Relaxed structures: NiB

One point defect at a time was put into NiB: B-on-Ni antisite; H interstitial. The perfect cell has 32 atoms. Its lattice was held, and the atoms relaxed.

NiB (C2/c), relaxed in r2SCAN+rVV10:
{"group": "C2/c", "cell": {"a": 4.144, "b": 4.144, "c": 7.611, "beta": 105.8}, "sites": [["B", "8f", 0.1595, 0.375, 0.069], ["Ni", "8f", 0.1987, 0.1252, 0.6473]]}

A neutral B-on-Ni antisite in NiB (C2/c), 32-atom cell, relaxed in r2SCAN:
32
Lattice="0 -5.8751 0 5.8751 0 0 1.4688 -1.4688 7.3329" pbc="T T T"
Ni 1.381 -5.856 0.76
Ni 4.331 -5.913 0.754
Ni 1.393 -2.954 0.752
Ni 4.334 -2.905 0.759
B 2.952 -4.409 1.322
B 2.865 -1.469 1.256
B 5.704 -4.41 1.437
B 5.825 -1.468 1.354
B 2.89 -5.864 2.295
B 5.782 -5.867 2.34
B 2.889 -2.949 2.29
B 5.791 -2.948 2.33
Ni 1.615 -4.406 2.938
Ni 1.499 -1.467 2.858
Ni 4.309 -1.468 2.874
B 5.422 -4.406 3.21
Ni 5.875 -5.956 4.402
Ni 2.929 -5.899 4.428
Ni 2.921 -2.911 4.426
Ni 5.884 -2.854 4.393
B 4.469 -4.403 4.857
B 1.466 -4.413 5
B 1.454 -1.464 5.045
B 4.374 -1.468 5.017
B 2.968 -4.415 5.931
B 5.853 -4.402 5.989
B 2.906 -1.457 6.028
B 5.843 -1.475 6.02
Ni 4.354 -2.963 6.541
Ni 1.421 -5.851 6.584
Ni 4.374 -5.848 6.566
Ni 1.431 -2.964 6.572

A neutral B-on-Ni antisite in NiB (C2/c), 32-atom cell, relaxed in PBEsol:
32
Lattice="0 -5.8597 0 5.8597 0 0 1.465 -1.4649 7.3208" pbc="T T T"
Ni 4.323 -5.901 0.752
Ni 1.381 -5.837 0.761
Ni 1.393 -2.95 0.752
Ni 4.324 -2.894 0.754
B 2.949 -4.397 1.318
B 2.858 -1.465 1.258
B 5.815 -1.465 1.345
B 5.683 -4.399 1.43
B 5.768 -5.856 2.337
B 2.891 -5.845 2.299
B 2.89 -2.945 2.295
B 5.776 -2.936 2.327
Ni 1.598 -4.395 2.93
Ni 1.495 -1.463 2.855
Ni 4.302 -1.465 2.874
B 5.387 -4.394 3.202
Ni 2.921 -5.879 4.418
Ni 5.86 -5.943 4.395
Ni 2.914 -2.908 4.417
Ni 5.869 -2.844 4.386
B 4.45 -4.392 4.844
B 1.459 -4.402 4.988
B 1.452 -1.459 5.033
B 4.362 -1.464 5.006
B 2.957 -4.405 5.927
B 5.834 -4.388 5.977
B 2.899 -1.452 6.019
B 5.828 -1.472 6.013
Ni 4.341 -2.953 6.531
Ni 1.416 -5.836 6.576
Ni 4.364 -5.836 6.556
Ni 1.432 -2.956 6.56

A neutral B-on-Ni antisite in NiB (C2/c), 32-atom cell, relaxed in r2SCAN+rVV10:
32
Lattice="0 -5.8611 0 5.8611 0 0 1.4653 -1.4653 7.3233" pbc="T T T"
Ni 4.322 -5.9 0.752
Ni 1.379 -5.84 0.759
Ni 1.391 -2.949 0.751
Ni 4.325 -2.897 0.756
B 2.946 -4.398 1.318
B 2.858 -1.465 1.253
B 5.813 -1.465 1.349
B 5.691 -4.4 1.433
B 5.77 -5.854 2.339
B 2.886 -5.848 2.296
B 2.885 -2.943 2.291
B 5.779 -2.939 2.328
Ni 1.606 -4.396 2.933
Ni 1.495 -1.463 2.856
Ni 4.3 -1.465 2.872
B 5.4 -4.395 3.205
Ni 2.922 -5.883 4.42
Ni 5.861 -5.942 4.396
Ni 2.914 -2.906 4.418
Ni 5.871 -2.847 4.387
B 4.455 -4.393 4.847
B 1.461 -4.403 4.99
B 1.451 -1.46 5.036
B 4.363 -1.464 5.008
B 2.959 -4.405 5.927
B 5.837 -4.391 5.982
B 2.9 -1.453 6.022
B 5.83 -1.471 6.015
Ni 4.343 -2.956 6.533
Ni 1.417 -5.836 6.577
Ni 4.364 -5.834 6.559
Ni 1.43 -2.958 6.564

A neutral H interstitial in NiB (C2/c), 32-atom cell, relaxed in r2SCAN:
{"group": "C2", "cell": {"a": 8.309, "b": 8.309, "c": 7.621, "beta": 105.82}, "sites": [["B", "4c", 0.0784, 0.9988, 0.3177], ["B", "4c", 0.0795, 0.6251, 0.8184], ["B", "4c", 0.08, 0.1248, 0.8194], ["B", "4c", 0.082, 0.5036, 0.3132], ["B", "4c", 0.1695, 0.7511, 0.6822], ["B", "4c", 0.1699, 0.8749, 0.1804], ["B", "4c", 0.1703, 0.3751, 0.1804], ["B", "4c", 0.1754, 0.2465, 0.6869], ["H", "2b", 0, 0.3752, 0.5], ["Ni", "4c", 0.0987, 0.3745, 0.8961], ["Ni", "4c", 0.099, 0.7505, 0.3967], ["Ni", "4c", 0.0997, 0.8754, 0.8977], ["Ni", "4c", 0.1027, 0.2465, 0.3973], ["Ni", "4c", 0.1502, 0.1252, 0.1028], ["Ni", "4c", 0.1504, 0.6246, 0.0994], ["Ni", "4c", 0.1505, 0.9998, 0.6035], ["Ni", "4c", 0.1544, 0.5035, 0.6026]]}

A neutral H interstitial in NiB (C2/c), 32-atom cell, relaxed in PBEsol:
{"group": "C2", "cell": {"a": 8.287, "b": 8.287, "c": 7.608, "beta": 105.8}, "sites": [["B", "4c", 0.0782, 0.9986, 0.8178], ["B", "4c", 0.0796, 0.6252, 0.3189], ["B", "4c", 0.0801, 0.1248, 0.3197], ["B", "4c", 0.0819, 0.5033, 0.8139], ["B", "4c", 0.1693, 0.7514, 0.1821], ["B", "4c", 0.1698, 0.8748, 0.6802], ["B", "4c", 0.1702, 0.3751, 0.6801], ["B", "4c", 0.175, 0.2467, 0.1861], ["H", "2a", 0, 0.3751, 0], ["Ni", "4c", 0.0987, 0.3746, 0.396], ["Ni", "4c", 0.099, 0.7505, 0.8968], ["Ni", "4c", 0.0997, 0.8753, 0.3979], ["Ni", "4c", 0.1029, 0.2462, 0.897], ["Ni", "4c", 0.1503, 0.1252, 0.6026], ["Ni", "4c", 0.1504, 0.6246, 0.5998], ["Ni", "4c", 0.1504, 0.9998, 0.1033], ["Ni", "4c", 0.1547, 0.5037, 0.1028]]}

A neutral H interstitial in NiB (C2/c), 32-atom cell, relaxed in r2SCAN+rVV10:
{"group": "C2", "cell": {"a": 8.289, "b": 8.289, "c": 7.611, "beta": 105.8}, "sites": [["B", "4c", 0.0784, 0.9988, 0.318], ["B", "4c", 0.0796, 0.6252, 0.8188], ["B", "4c", 0.0801, 0.1248, 0.8198], ["B", "4c", 0.0821, 0.5035, 0.3136], ["B", "4c", 0.1694, 0.7512, 0.6819], ["B", "4c", 0.1699, 0.8748, 0.1801], ["B", "4c", 0.1702, 0.3751, 0.1801], ["B", "4c", 0.1753, 0.2465, 0.6864], ["H", "2b", 0, 0.3752, 0.5], ["Ni", "4c", 0.0987, 0.3745, 0.8962], ["Ni", "4c", 0.099, 0.7505, 0.3969], ["Ni", "4c", 0.0997, 0.8754, 0.8978], ["Ni", "4c", 0.1028, 0.2464, 0.3972], ["Ni", "4c", 0.1502, 0.1252, 0.1026], ["Ni", "4c", 0.1504, 0.6246, 0.0994], ["Ni", "4c", 0.1504, 0.9998, 0.6033], ["Ni", "4c", 0.1545, 0.5035, 0.6026]]}
